Relaxed structures from a DFT study of these cases:
- (benzene)(1,3-cyclohexadiene)ruthenium adsorbed on a full inhibitor layer of bis(dimethylamino)dimethylsilane (bound by SiMe2(NMe2)2 → SiC4H12N* + C2H6N*; 1.1 per nm²) on bare TiN(100)
- the reaction Ru(C6H6)(chd) → Ru(chd)* + C6H6* (Ru(C6H6)(chd) = (benzene)(1,3-cyclohexadiene)ruthenium) at a full inhibitor layer of bis(dimethylamino)dimethylsilane (bound by SiMe2(NMe2)2 → SiC4H12N* + C2H6N*; 1.1 per nm²) on bare TiN(100)
- the reaction [C2H6N]* + Ru(C6H6)(chd) → [C2H6N]Ru(C6H6)* + chd (Ru(C6H6)(chd) = (benzene)(1,3-cyclohexadiene)ruthenium) at a full inhibitor layer of bis(dimethylamino)dimethylsilane (bound by SiMe2(NMe2)2 → SiC4H12N* + C2H6N*; 1.1 per nm²) on bare TiN(100)
- (benzene)(1,3-cyclohexadiene)ruthenium adsorbed on a full inhibitor layer of bis(dimethylamino)dimethylsilane (bound by SiMe2(NMe2)2 → SiC4H12N* + C2H6N*; 1.1 per nm²), less one molecule per cell, on bare TiN(100)
- the reaction Ru(C6H6)(chd) → Ru(chd)* + C6H6* (Ru(C6H6)(chd) = (benzene)(1,3-cyclohexadiene)ruthenium) at a full inhibitor layer of bis(dimethylamino)dimethylsilane (bound by SiMe2(NMe2)2 → SiC4H12N* + C2H6N*; 1.1 per nm²), less one molecule per cell, on bare TiN(100)
- the reaction [C2H6N]* + Ru(C6H6)(chd) → [C2H6N]Ru(C6H6)* + chd (Ru(C6H6)(chd) = (benzene)(1,3-cyclohexadiene)ruthenium) at a full inhibitor layer of bis(dimethylamino)dimethylsilane (bound by SiMe2(NMe2)2 → SiC4H12N* + C2H6N*; 1.1 per nm²), less one molecule per cell, on bare TiN(100)

They can include metastable forms and reference structures, such as a clean host or a free molecule. Learned potentials proposed many of the starting structures, and made any amorphous part.

A slab (C24H50N84RuSi2Ti80), relaxed in r2SCAN+rVV10 with the first 80 atoms held:
241
Lattice="13.3585 0 0 0 13.3585 0 0 0 27.5" pbc="T T F"
N 0 0 6
N 6.679 0 6
Ti 4.676 0.668 6
Ti 11.355 0.668 6
N 2.672 1.336 6
N 9.351 1.336 6
Ti 0.668 2.004 6
Ti 7.347 2.004 6
N 5.343 2.672 6
N 12.023 2.672 6
Ti 3.34 3.34 6
Ti 10.019 3.34 6
N 1.336 4.008 6
N 8.015 4.008 6
Ti 6.011 4.676 6
Ti 12.691 4.676 6
N 4.008 5.343 6
N 10.687 5.343 6
Ti 2.004 6.011 6
Ti 8.683 6.011 6
N 0 6.679 6
N 6.679 6.679 6
Ti 4.676 7.347 6
Ti 11.355 7.347 6
N 2.672 8.015 6
N 9.351 8.015 6
Ti 0.668 8.683 6
Ti 7.347 8.683 6
N 5.343 9.351 6
N 12.023 9.351 6
Ti 3.34 10.019 6
Ti 10.019 10.019 6
N 1.336 10.687 6
N 8.015 10.687 6
Ti 6.011 11.355 6
Ti 12.691 11.355 6
N 4.008 12.023 6
N 10.687 12.023 6
Ti 2.004 12.691 6
Ti 8.683 12.691 6
Ti 0 0 8.112
Ti 6.679 0 8.112
N 4.676 0.668 8.112
N 11.355 0.668 8.112
Ti 2.672 1.336 8.112
Ti 9.351 1.336 8.112
N 0.668 2.004 8.112
N 7.347 2.004 8.112
Ti 5.343 2.672 8.112
Ti 12.023 2.672 8.112
N 3.34 3.34 8.112
N 10.019 3.34 8.112
Ti 1.336 4.008 8.112
Ti 8.015 4.008 8.112
N 6.011 4.676 8.112
N 12.691 4.676 8.112
Ti 4.008 5.343 8.112
Ti 10.687 5.343 8.112
N 2.004 6.011 8.112
N 8.683 6.011 8.112
Ti 0 6.679 8.112
Ti 6.679 6.679 8.112
N 4.676 7.347 8.112
N 11.355 7.347 8.112
Ti 2.672 8.015 8.112
Ti 9.351 8.015 8.112
N 0.668 8.683 8.112
N 7.347 8.683 8.112
Ti 5.343 9.351 8.112
Ti 12.023 9.351 8.112
N 3.34 10.019 8.112
N 10.019 10.019 8.112
Ti 1.336 10.687 8.112
Ti 8.015 10.687 8.112
N 6.011 11.355 8.112
N 12.691 11.355 8.112
Ti 4.008 12.023 8.112
Ti 10.687 12.023 8.112
N 2.004 12.691 8.112
N 8.683 12.691 8.112
Ti 4.694 0.663 10.238
Ti 11.39 0.658 10.207
N 2.677 1.332 10.239
N 9.361 1.338 10.236
Ti 0.66 1.976 10.217
Ti 7.328 1.992 10.227
N 5.341 2.669 10.231
N 12.023 2.674 10.237
Ti 3.345 3.326 10.223
Ti 10.024 3.356 10.228
N 1.33 4.002 10.24
N 8.012 4.008 10.23
Ti 6.003 4.669 10.221
Ti 12.671 4.696 10.243
N 4.005 5.35 10.237
N 10.686 5.345 10.239
Ti 1.998 6.015 10.227
Ti 8.709 6.018 10.227
N 6.679 6.679 10.236
N 13.357 6.679 10.232
Ti 11.355 7.332 10.213
Ti 4.678 7.372 10.2
N 2.67 8.019 10.232
N 9.343 8.019 10.236
Ti 0.654 8.674 10.224
Ti 7.312 8.698 10.224
N 12.024 9.357 10.238
Ti 3.379 10.012 10.224
Ti 10.027 10.009 10.219
N 1.344 10.683 10.236
N 8.019 10.687 10.233
Ti 6.009 11.351 10.225
Ti 12.701 11.385 10.209
N 4.004 12.025 10.24
N 10.683 12.026 10.237
Ti 1.981 12.704 10.213
Ti 8.665 12.7 10.224
N 6.68 13.353 10.234
N 0.002 0 10.253
N 5.344 9.354 10.256
Ti 2.582 1.361 12.226
Ti 9.365 1.366 12.218
Ti 12.048 2.657 12.226
Ti 5.365 2.77 12.237
Ti 1.345 4.011 12.226
Ti 8.009 4.009 12.212
Ti 3.977 5.35 12.227
Ti 0.097 6.655 12.242
Ti 6.664 6.657 12.22
Ti 2.682 8.037 12.221
Ti 9.267 8.058 12.219
Ti 12.045 9.438 12.218
Ti 1.328 10.687 12.213
Ti 8.019 10.685 12.22
Ti 3.982 11.933 12.223
Ti 10.668 12.035 12.224
N 11.349 0.671 12.349
Ti 10.627 5.234 12.313
N 4.666 7.326 12.327
N 6.014 11.364 12.334
N 2.02 12.68 12.341
Ti 6.808 13.334 12.299
N 0.668 2.011 12.369
N 7.347 2.011 12.365
N 3.335 3.336 12.381
N 10.016 3.321 12.404
N 6.006 4.689 12.397
N 12.694 4.679 12.384
N 2.012 6.017 12.397
N 8.672 6.022 12.362
N 0.664 8.691 12.384
N 7.348 8.68 12.392
N 3.334 10.02 12.364
N 10.021 10.021 12.384
N 12.684 11.345 12.364
N 8.711 12.691 12.389
Ti 5.363 9.333 12.531
Ti 0.001 13.331 12.526
N 4.667 0.665 12.652
N 11.35 7.377 12.69
Si 4.966 0.64 14.361
Si 11.365 7.097 14.391
N 5.251 9.238 14.53
N 0.023 13.309 14.517
N 6.635 0.039 14.629
H 0.5 6.488 14.583
H 5.543 3.119 14.66
N 10.63 5.482 14.668
H 3.156 9.313 14.656
H 7.545 1.942 14.821
H 12.844 1.945 14.804
H 12.419 4.384 14.811
H 0.919 11.431 14.785
H 6.076 11.357 14.839
H 2.032 3.647 14.928
H 8.648 6.211 14.858
H 7.308 9.098 14.897
H 3.781 11.841 14.897
H 9.35 8.483 15.023
H 7.804 11.701 15.041
H 8.625 0.557 15.055
C 4.9 2.349 15.112
H 3.884 2.741 15.09
H 8.835 4.471 15.092
C 13.099 7.083 15.11
H 2.741 13.247 15.139
C 7.615 0.943 15.244
H 10.948 3.473 15.176
H 0.124 8.106 15.164
C 6.79 12.073 15.242
C 12.714 0.967 15.283
C 11.448 4.44 15.296
C 9.297 5.449 15.282
H 2.616 6.14 15.313
C 4.025 9.017 15.251
H 10.854 9.349 15.275
C 0.194 12.098 15.272
C 3.766 12.88 15.255
H 11.624 0.791 15.386
C 10.384 8.364 15.36
C 6.356 8.837 15.361
H 12.614 11.519 15.385
H 6.367 7.742 15.549
H 3.9 7.961 15.552
H 0.807 4.526 15.826
C 1.833 4.162 15.887
C 2.754 5.351 16.051
H 13.085 6.666 16.122
H 5.212 2.294 16.16
H 4.933 5.763 16.198
H 3.992 9.609 16.185
H 7.477 0.998 16.332
H 13.127 1.05 16.301
H 6.673 12.13 16.334
H 0.576 12.299 16.286
H 4.004 12.839 16.324
H 11.587 4.618 16.373
H 9.357 5.585 16.371
H 10.349 8.092 16.42
H 6.318 9.318 16.356
C 4.081 5.197 16.561
H 2.328 2.209 16.73
C 1.974 3.195 17.068
H 1.929 8.614 17.219
H 1.001 3.02 17.533
C 4.176 4.334 17.691
C 2.924 3.77 18.099
Ru 2.868 5.935 18.15
C 2.142 8.023 18.102
H 5.108 4.206 18.232
H 4.208 8.661 18.219
H 0.119 7.222 18.257
C 1.115 7.22 18.679
C 3.437 8.047 18.665
H 2.922 3.256 19.059
C 1.416 6.398 19.78
C 3.741 7.198 19.755
H 0.656 5.745 20.19
H 4.745 7.173 20.161
C 2.734 6.37 20.31
H 2.974 5.694 21.12

A slab (C24H50N84RuSi2Ti80), relaxed in r2SCAN+rVV10 with the first 80 atoms held:
241
Lattice="13.3585 0 0 0 13.3585 0 0 0 27.5" pbc="T T F"
N 0 0 6
N 6.679 0 6
Ti 4.676 0.668 6
Ti 11.355 0.668 6
N 2.672 1.336 6
N 9.351 1.336 6
Ti 0.668 2.004 6
Ti 7.347 2.004 6
N 5.343 2.672 6
N 12.023 2.672 6
Ti 3.34 3.34 6
Ti 10.019 3.34 6
N 1.336 4.008 6
N 8.015 4.008 6
Ti 6.011 4.676 6
Ti 12.691 4.676 6
N 4.008 5.343 6
N 10.687 5.343 6
Ti 2.004 6.011 6
Ti 8.683 6.011 6
N 0 6.679 6
N 6.679 6.679 6
Ti 4.676 7.347 6
Ti 11.355 7.347 6
N 2.672 8.015 6
N 9.351 8.015 6
Ti 0.668 8.683 6
Ti 7.347 8.683 6
N 5.343 9.351 6
N 12.023 9.351 6
Ti 3.34 10.019 6
Ti 10.019 10.019 6
N 1.336 10.687 6
N 8.015 10.687 6
Ti 6.011 11.355 6
Ti 12.691 11.355 6
N 4.008 12.023 6
N 10.687 12.023 6
Ti 2.004 12.691 6
Ti 8.683 12.691 6
Ti 0 0 8.112
Ti 6.679 0 8.112
N 4.676 0.668 8.112
N 11.355 0.668 8.112
Ti 2.672 1.336 8.112
Ti 9.351 1.336 8.112
N 0.668 2.004 8.112
N 7.347 2.004 8.112
Ti 5.343 2.672 8.112
Ti 12.023 2.672 8.112
N 3.34 3.34 8.112
N 10.019 3.34 8.112
Ti 1.336 4.008 8.112
Ti 8.015 4.008 8.112
N 6.011 4.676 8.112
N 12.691 4.676 8.112
Ti 4.008 5.343 8.112
Ti 10.687 5.343 8.112
N 2.004 6.011 8.112
N 8.683 6.011 8.112
Ti 0 6.679 8.112
Ti 6.679 6.679 8.112
N 4.676 7.347 8.112
N 11.355 7.347 8.112
Ti 2.672 8.015 8.112
Ti 9.351 8.015 8.112
N 0.668 8.683 8.112
N 7.347 8.683 8.112
Ti 5.343 9.351 8.112
Ti 12.023 9.351 8.112
N 3.34 10.019 8.112
N 10.019 10.019 8.112
Ti 1.336 10.687 8.112
Ti 8.015 10.687 8.112
N 6.011 11.355 8.112
N 12.691 11.355 8.112
Ti 4.008 12.023 8.112
Ti 10.687 12.023 8.112
N 2.004 12.691 8.112
N 8.683 12.691 8.112
Ti 4.694 0.662 10.237
Ti 11.39 0.658 10.207
N 2.677 1.332 10.239
N 9.361 1.338 10.236
Ti 0.66 1.975 10.217
Ti 7.329 1.992 10.227
N 5.341 2.669 10.231
N 12.023 2.674 10.236
Ti 3.345 3.326 10.223
Ti 10.024 3.356 10.228
N 1.33 4.001 10.24
N 8.012 4.008 10.23
Ti 6.004 4.669 10.221
Ti 12.672 4.696 10.243
N 4.005 5.349 10.237
N 10.686 5.345 10.239
Ti 1.998 6.015 10.227
Ti 8.709 6.017 10.226
N -0.001 6.679 10.232
N 6.679 6.679 10.236
Ti 11.355 7.332 10.213
Ti 4.678 7.371 10.2
N 2.67 8.019 10.231
N 9.343 8.019 10.236
Ti 0.654 8.673 10.224
Ti 7.312 8.698 10.224
N 12.024 9.357 10.238
Ti 3.38 10.012 10.224
Ti 10.027 10.009 10.219
N 1.344 10.683 10.236
N 8.019 10.687 10.233
Ti 6.009 11.35 10.225
Ti 12.701 11.385 10.209
N 4.004 12.025 10.24
N 10.683 12.025 10.237
Ti 1.981 12.704 10.213
Ti 8.665 12.699 10.224
N 6.68 13.353 10.234
N 0.003 0 10.253
N 5.344 9.354 10.256
Ti 2.582 1.361 12.226
Ti 9.366 1.365 12.218
Ti 12.049 2.657 12.226
Ti 5.365 2.77 12.237
Ti 1.345 4.011 12.226
Ti 8.009 4.008 12.212
Ti 3.978 5.349 12.227
Ti 0.097 6.654 12.242
Ti 6.664 6.657 12.22
Ti 2.682 8.036 12.22
Ti 9.268 8.057 12.219
Ti 12.045 9.438 12.218
Ti 1.328 10.686 12.213
Ti 8.019 10.684 12.22
Ti 3.982 11.933 12.224
Ti 10.668 12.035 12.224
N 11.349 0.671 12.349
Ti 10.627 5.234 12.313
N 4.666 7.326 12.326
N 6.014 11.363 12.335
N 2.02 12.68 12.341
Ti 6.809 13.334 12.299
N 0.668 2.011 12.369
N 7.347 2.011 12.366
N 3.335 3.336 12.381
N 10.016 3.321 12.404
N 6.006 4.688 12.398
N 12.694 4.679 12.384
N 2.012 6.017 12.398
N 8.672 6.021 12.362
N 0.664 8.691 12.384
N 7.348 8.679 12.391
N 3.334 10.02 12.364
N 10.022 10.02 12.384
N 12.684 11.345 12.364
N 8.712 12.691 12.389
Ti 5.363 9.332 12.531
Ti 0.001 13.331 12.526
N 4.667 0.665 12.652
N 11.351 7.376 12.69
Si 4.966 0.634 14.361
Si 11.366 7.096 14.392
N 5.251 9.233 14.53
N 0.021 13.311 14.517
N 6.637 0.037 14.628
H 0.499 6.48 14.586
H 5.536 3.111 14.669
N 10.631 5.481 14.668
H 3.154 9.288 14.653
H 7.542 1.942 14.821
H 12.84 1.947 14.802
H 12.419 4.383 14.811
H 0.915 11.432 14.788
H 6.082 11.353 14.838
H 2.025 3.634 14.935
H 8.649 6.211 14.858
H 7.308 9.103 14.899
H 3.784 11.829 14.888
H 9.352 8.481 15.023
H 7.81 11.701 15.039
H 8.625 0.56 15.054
C 4.894 2.339 15.118
H 3.877 2.728 15.093
H 8.835 4.471 15.093
C 13.101 7.079 15.111
H 2.743 13.233 15.138
C 7.614 0.943 15.244
H 10.948 3.472 15.174
H 0.129 8.101 15.162
C 4.026 8.998 15.247
C 6.795 12.071 15.241
C 12.707 0.968 15.28
C 11.448 4.439 15.296
C 9.298 5.448 15.282
H 2.633 6.119 15.328
H 10.855 9.348 15.277
C 0.189 12.1 15.272
C 3.769 12.866 15.251
H 11.617 0.791 15.376
C 10.386 8.363 15.361
C 6.357 8.837 15.362
H 12.608 11.521 15.383
H 6.373 7.742 15.548
H 3.911 7.939 15.543
H 0.81 4.519 15.84
C 1.833 4.147 15.897
C 2.763 5.329 16.066
H 13.082 6.667 16.125
H 5.202 2.281 16.166
H 4.945 5.723 16.221
H 3.985 9.585 16.185
H 7.476 0.997 16.332
H 13.114 1.051 16.3
H 6.679 12.127 16.333
H 0.568 12.301 16.288
H 4.008 12.82 16.319
H 11.587 4.616 16.372
H 9.358 5.585 16.37
H 10.351 8.091 16.421
H 6.316 9.316 16.357
C 4.087 5.163 16.58
H 2.319 2.188 16.733
C 1.967 3.173 17.073
H 1.968 8.587 17.224
H 0.992 2.999 17.535
C 4.174 4.297 17.708
C 2.915 3.742 18.111
C 2.167 7.994 18.108
Ru 2.874 5.904 18.162
H 0.136 7.213 18.246
H 4.239 8.614 18.242
H 5.103 4.161 18.252
C 1.128 7.2 18.676
C 3.459 8.006 18.681
H 2.906 3.226 19.069
C 1.412 6.374 19.778
C 3.747 7.154 19.773
H 0.643 5.729 20.183
H 4.746 7.119 20.188
C 2.727 6.333 20.318
H 2.954 5.655 21.13

A slab (C24H50N84RuSi2Ti80), relaxed in r2SCAN+rVV10 with the first 80 atoms held:
241
Lattice="13.3585 0 0 0 13.3585 0 0 0 27.5" pbc="T T F"
N 0 0 6
N 6.679 0 6
Ti 4.676 0.668 6
Ti 11.355 0.668 6
N 2.672 1.336 6
N 9.351 1.336 6
Ti 0.668 2.004 6
Ti 7.347 2.004 6
N 5.343 2.672 6
N 12.023 2.672 6
Ti 3.34 3.34 6
Ti 10.019 3.34 6
N 1.336 4.008 6
N 8.015 4.008 6
Ti 6.011 4.676 6
Ti 12.691 4.676 6
N 4.008 5.343 6
N 10.687 5.343 6
Ti 2.004 6.011 6
Ti 8.683 6.011 6
N 0 6.679 6
N 6.679 6.679 6
Ti 4.676 7.347 6
Ti 11.355 7.347 6
N 2.672 8.015 6
N 9.351 8.015 6
Ti 0.668 8.683 6
Ti 7.347 8.683 6
N 5.343 9.351 6
N 12.023 9.351 6
Ti 3.34 10.019 6
Ti 10.019 10.019 6
N 1.336 10.687 6
N 8.015 10.687 6
Ti 6.011 11.355 6
Ti 12.691 11.355 6
N 4.008 12.023 6
N 10.687 12.023 6
Ti 2.004 12.691 6
Ti 8.683 12.691 6
Ti 0 0 8.112
Ti 6.679 0 8.112
N 4.676 0.668 8.112
N 11.355 0.668 8.112
Ti 2.672 1.336 8.112
Ti 9.351 1.336 8.112
N 0.668 2.004 8.112
N 7.347 2.004 8.112
Ti 5.343 2.672 8.112
Ti 12.023 2.672 8.112
N 3.34 3.34 8.112
N 10.019 3.34 8.112
Ti 1.336 4.008 8.112
Ti 8.015 4.008 8.112
N 6.011 4.676 8.112
N 12.691 4.676 8.112
Ti 4.008 5.343 8.112
Ti 10.687 5.343 8.112
N 2.004 6.011 8.112
N 8.683 6.011 8.112
Ti 0 6.679 8.112
Ti 6.679 6.679 8.112
N 4.676 7.347 8.112
N 11.355 7.347 8.112
Ti 2.672 8.015 8.112
Ti 9.351 8.015 8.112
N 0.668 8.683 8.112
N 7.347 8.683 8.112
Ti 5.343 9.351 8.112
Ti 12.023 9.351 8.112
N 3.34 10.019 8.112
N 10.019 10.019 8.112
Ti 1.336 10.687 8.112
Ti 8.015 10.687 8.112
N 6.011 11.355 8.112
N 12.691 11.355 8.112
Ti 4.008 12.023 8.112
Ti 10.687 12.023 8.112
N 2.004 12.691 8.112
N 8.683 12.691 8.112
Ti 11.398 0.656 10.205
N 9.368 1.337 10.229
Ti 0.674 1.988 10.225
Ti 7.338 1.989 10.214
N 5.344 2.67 10.23
N 12.028 2.673 10.233
Ti 10.03 3.361 10.227
N 8.017 4.013 10.222
Ti 5.995 4.676 10.22
Ti 12.68 4.69 10.234
N 10.691 5.349 10.243
Ti 2.006 6.001 10.227
Ti 8.712 6.029 10.224
N 6.678 6.681 10.234
N 13.356 6.681 10.247
Ti 11.344 7.336 10.19
Ti 4.672 7.373 10.194
N 2.665 8.017 10.231
N 9.341 8.021 10.223
Ti 0.656 8.681 10.226
Ti 7.316 8.697 10.226
N 12.022 9.354 10.24
Ti 3.372 10.016 10.214
Ti 10.024 9.999 10.223
N 1.341 10.685 10.233
N 8.018 10.685 10.228
Ti 6.008 11.348 10.215
Ti 12.698 11.379 10.203
N 4.001 12.027 10.24
N 10.684 12.022 10.234
Ti 1.974 12.704 10.213
Ti 8.668 12.694 10.214
N 6.68 13.351 10.227
N 0.003 0.001 10.255
Ti 4.691 0.668 10.25
N 2.68 1.333 10.275
Ti 3.338 3.331 10.266
N 1.34 4.002 10.287
N 4.004 5.347 10.261
N 5.34 9.353 10.253
Ti 9.365 1.365 12.209
Ti 12.043 2.659 12.217
Ti 5.453 2.762 12.223
Ti 8.029 4.021 12.199
Ti 0.078 6.664 12.238
Ti 6.668 6.658 12.217
Ti 2.662 8.045 12.23
Ti 9.251 8.065 12.228
Ti 12.051 9.426 12.222
Ti 1.323 10.689 12.214
Ti 8.013 10.682 12.214
Ti 3.987 11.946 12.218
Ti 10.663 12.026 12.216
N 11.347 0.666 12.343
Ti 2.564 1.318 12.311
N 7.374 2.003 12.349
N 3.375 3.323 12.312
Ti 10.624 5.246 12.32
Ti 3.984 5.398 12.303
N 8.672 6.028 12.347
N 4.666 7.331 12.325
N 3.325 10.034 12.327
N 12.677 11.336 12.346
N 6.007 11.353 12.327
Ti 6.806 13.303 12.289
N 0.647 1.991 12.355
N 10.023 3.324 12.403
Ti 1.342 4.011 12.384
N 6.032 4.694 12.37
N 12.688 4.688 12.368
N 1.999 6.043 12.365
N 0.659 8.693 12.394
N 7.328 8.688 12.392
N 10.018 10.024 12.372
N 2.011 12.682 12.373
N 8.716 12.684 12.375
Ti 5.333 9.343 12.499
Ti 13.335 13.327 12.538
N 4.709 0.655 12.647
N 11.354 7.383 12.743
Ru 3.202 3.355 14.331
Si 5.053 0.77 14.354
H 0.377 3.733 14.364
Si 10.989 7.237 14.424
H 8.589 8.211 14.451
N 4.994 9.19 14.498
N 13.281 13.216 14.529
H 6.543 2.727 14.591
H 3.33 7.855 14.627
N 6.666 13.286 14.588
H 8.021 1.568 14.704
H 5.016 3.496 14.694
N 10.468 5.532 14.67
H 2.939 9.598 14.688
H 1.227 11.585 14.712
H 8.383 5.918 14.779
H 5.834 11.324 14.81
H 12.074 1.534 14.878
C 5.532 2.49 14.925
H 1.241 6.046 14.866
C 1.28 3.919 14.958
H 8.864 4.232 15.037
H 12.401 4.806 14.959
C 9.536 8.281 14.999
C 3.683 8.857 14.986
H 9.818 9.335 15.034
H 7.589 11.432 14.961
H 6.09 7.462 15.116
H 6.978 9.003 15.111
H 3.813 12.116 15.103
H 8.686 13.351 15.138
C 7.799 0.63 15.211
H 11.126 3.599 15.155
C 9.138 5.279 15.229
H 0.019 7.553 15.205
H 12.92 11.245 15.24
C 6.642 11.944 15.188
C 0.351 12.023 15.208
H 2.834 0.208 15.331
C 12.291 0.552 15.309
C 11.406 4.641 15.346
C 6.004 8.558 15.304
H 11.326 0.007 15.362
C 3.846 13.169 15.411
H 1.212 1.782 15.621
C 1.303 5.276 15.642
C 12.373 7.782 15.555
H 12.307 8.873 15.633
C 1.7 2.746 15.704
H 5.56 2.487 16.018
H 9.293 7.957 16.018
H 3.13 6.352 16.121
H 3.659 8.781 16.084
H 0.648 12.226 16.25
H 12.625 0.712 16.348
H 7.617 0.837 16.275
C 3.468 4.261 16.31
H 0.431 5.397 16.291
H 9.138 5.425 16.317
H 6.566 12.007 16.283
C 2.895 2.955 16.429
H 11.412 4.799 16.434
H 5.794 8.667 16.382
C 2.586 5.467 16.455
H 4.15 13.17 16.463
H 12.262 7.375 16.564
H 4.475 4.38 16.696
H 3.404 2.123 16.904
H 7.138 6.289 17.188
H 7.762 3.893 17.395
H 2.344 5.634 17.515
C 6.588 5.636 17.856
C 6.934 4.293 17.969
H 5.247 7.186 18.495
C 5.522 6.142 18.591
C 6.211 3.457 18.813
H 6.481 2.411 18.901
C 4.801 5.307 19.436
C 5.144 3.964 19.546
H 3.966 5.7 20.003
H 4.576 3.312 20.199

A slab (C12H36N84Si2Ti80), relaxed in r2SCAN+rVV10 with the first 80 atoms held:
214
Lattice="13.3585 0 0 0 13.3585 0 0 0 25" pbc="T T F"
N 0 0 6
N 6.679 0 6
Ti 4.676 0.668 6
Ti 11.355 0.668 6
N 2.672 1.336 6
N 9.351 1.336 6
Ti 0.668 2.004 6
Ti 7.347 2.004 6
N 5.343 2.672 6
N 12.023 2.672 6
Ti 3.34 3.34 6
Ti 10.019 3.34 6
N 1.336 4.008 6
N 8.015 4.008 6
Ti 6.011 4.676 6
Ti 12.691 4.676 6
N 4.008 5.343 6
N 10.687 5.343 6
Ti 2.004 6.011 6
Ti 8.683 6.011 6
N 0 6.679 6
N 6.679 6.679 6
Ti 4.676 7.347 6
Ti 11.355 7.347 6
N 2.672 8.015 6
N 9.351 8.015 6
Ti 0.668 8.683 6
Ti 7.347 8.683 6
N 5.343 9.351 6
N 12.023 9.351 6
Ti 3.34 10.019 6
Ti 10.019 10.019 6
N 1.336 10.687 6
N 8.015 10.687 6
Ti 6.011 11.355 6
Ti 12.691 11.355 6
N 4.008 12.023 6
N 10.687 12.023 6
Ti 2.004 12.691 6
Ti 8.683 12.691 6
Ti 0 0 8.112
Ti 6.679 0 8.112
N 4.676 0.668 8.112
N 11.355 0.668 8.112
Ti 2.672 1.336 8.112
Ti 9.351 1.336 8.112
N 0.668 2.004 8.112
N 7.347 2.004 8.112
Ti 5.343 2.672 8.112
Ti 12.023 2.672 8.112
N 3.34 3.34 8.112
N 10.019 3.34 8.112
Ti 1.336 4.008 8.112
Ti 8.015 4.008 8.112
N 6.011 4.676 8.112
N 12.691 4.676 8.112
Ti 4.008 5.343 8.112
Ti 10.687 5.343 8.112
N 2.004 6.011 8.112
N 8.683 6.011 8.112
Ti 0 6.679 8.112
Ti 6.679 6.679 8.112
N 4.676 7.347 8.112
N 11.355 7.347 8.112
Ti 2.672 8.015 8.112
Ti 9.351 8.015 8.112
N 0.668 8.683 8.112
N 7.347 8.683 8.112
Ti 5.343 9.351 8.112
Ti 12.023 9.351 8.112
N 3.34 10.019 8.112
N 10.019 10.019 8.112
Ti 1.336 10.687 8.112
Ti 8.015 10.687 8.112
N 6.011 11.355 8.112
N 12.691 11.355 8.112
Ti 4.008 12.023 8.112
Ti 10.687 12.023 8.112
N 2.004 12.691 8.112
N 8.683 12.691 8.112
Ti 4.692 0.659 10.228
Ti 11.388 0.658 10.207
N 2.676 1.332 10.238
N 9.36 1.338 10.237
Ti 0.658 1.973 10.215
Ti 7.329 1.991 10.228
N 5.341 2.668 10.233
N 12.023 2.673 10.235
Ti 3.345 3.326 10.219
Ti 10.023 3.356 10.229
N 1.331 4.002 10.238
N 8.013 4.008 10.231
Ti 6.007 4.671 10.218
Ti 12.67 4.695 10.239
N 4.006 5.35 10.234
N 10.687 5.345 10.24
Ti 2 6.018 10.222
Ti 8.712 6.017 10.23
N -0.001 6.68 10.234
N 6.681 6.679 10.236
Ti 11.355 7.332 10.212
Ti 4.679 7.373 10.2
N 2.671 8.02 10.231
N 9.344 8.019 10.237
Ti 0.656 8.675 10.223
Ti 7.316 8.697 10.224
N 12.025 9.357 10.239
Ti 3.379 10.013 10.224
Ti 10.026 10.008 10.22
N 1.343 10.683 10.235
N 8.018 10.687 10.235
Ti 6.008 11.352 10.23
Ti 12.7 11.386 10.209
N 4.003 12.025 10.239
N 10.682 12.026 10.238
Ti 1.982 12.703 10.214
Ti 8.662 12.699 10.226
N 6.677 13.354 10.239
N 0.002 0 10.253
N 5.345 9.355 10.256
Ti 2.582 1.365 12.223
Ti 9.363 1.366 12.22
Ti 12.049 2.655 12.224
Ti 5.359 2.768 12.231
Ti 1.344 4.012 12.215
Ti 8.009 4.008 12.215
Ti 3.98 5.35 12.22
Ti 0.1 6.657 12.239
Ti 6.668 6.656 12.221
Ti 2.683 8.037 12.224
Ti 9.27 8.055 12.224
Ti 12.045 9.436 12.218
Ti 1.327 10.686 12.212
Ti 8.017 10.685 12.223
Ti 3.98 11.931 12.229
Ti 10.666 12.035 12.224
N 11.347 0.671 12.346
Ti 10.639 5.231 12.316
N 4.67 7.325 12.319
N 6.011 11.362 12.349
N 2.017 12.682 12.337
Ti 6.803 13.341 12.309
N 0.668 2.01 12.371
N 7.344 2.013 12.368
N 3.334 3.338 12.382
N 10.018 3.32 12.403
N 6.005 4.685 12.398
N 12.699 4.678 12.38
N 2.014 6.017 12.398
N 8.677 6.02 12.368
N 0.665 8.691 12.382
N 7.35 8.679 12.387
N 3.332 10.021 12.361
N 10.021 10.02 12.384
N 12.683 11.344 12.361
N 8.707 12.694 12.394
Ti 5.361 9.332 12.519
Ti 0 13.329 12.527
N 4.656 0.676 12.669
N 11.361 7.374 12.698
Si 4.901 0.56 14.382
Si 11.356 7.098 14.403
N 5.214 9.161 14.521
N 0.005 13.296 14.518
N 6.602 0.054 14.646
H 3.118 9.079 14.636
N 10.688 5.454 14.67
H 0.487 6.531 14.696
H 12.892 1.948 14.791
H 5.194 3.053 14.832
H 0.798 11.371 14.797
H 3.884 11.624 14.771
H 7.377 2.014 14.856
H 12.548 4.469 14.864
H 8.673 6.082 14.857
H 6.152 11.347 14.858
H 9.258 8.383 14.96
H 7.262 9.221 14.959
H 8.554 0.71 15.071
H 11.122 3.458 15.143
H 8.949 4.352 15.094
H 3.937 7.552 15.072
C 4.005 8.659 15.125
H 7.865 11.783 15.052
H 2.735 12.946 15.07
H 3.585 2.476 15.231
C 13.072 7.153 15.168
H 0.089 8.18 15.165
C 3.782 12.644 15.171
C 7.519 1.018 15.268
C 12.727 0.98 15.275
C 4.643 2.202 15.254
C 11.554 4.452 15.304
C 9.358 5.353 15.284
H 6.507 7.655 15.296
C 10.287 8.322 15.331
C 6.343 8.755 15.318
H 10.707 9.329 15.255
C 0.109 12.079 15.277
C 6.832 12.096 15.259
H 11.632 0.841 15.374
H 12.499 11.55 15.387
H 13.013 6.814 16.207
H 3.937 8.926 16.193
H 4.019 12.559 16.237
H 13.136 1.053 16.296
H 4.954 2.119 16.3
H 0.494 12.264 16.293
H 7.382 1.049 16.357
H 11.631 4.613 16.388
H 9.408 5.494 16.372
H 10.227 8.054 16.391
H 6.214 9.026 16.379
H 6.714 12.142 16.35
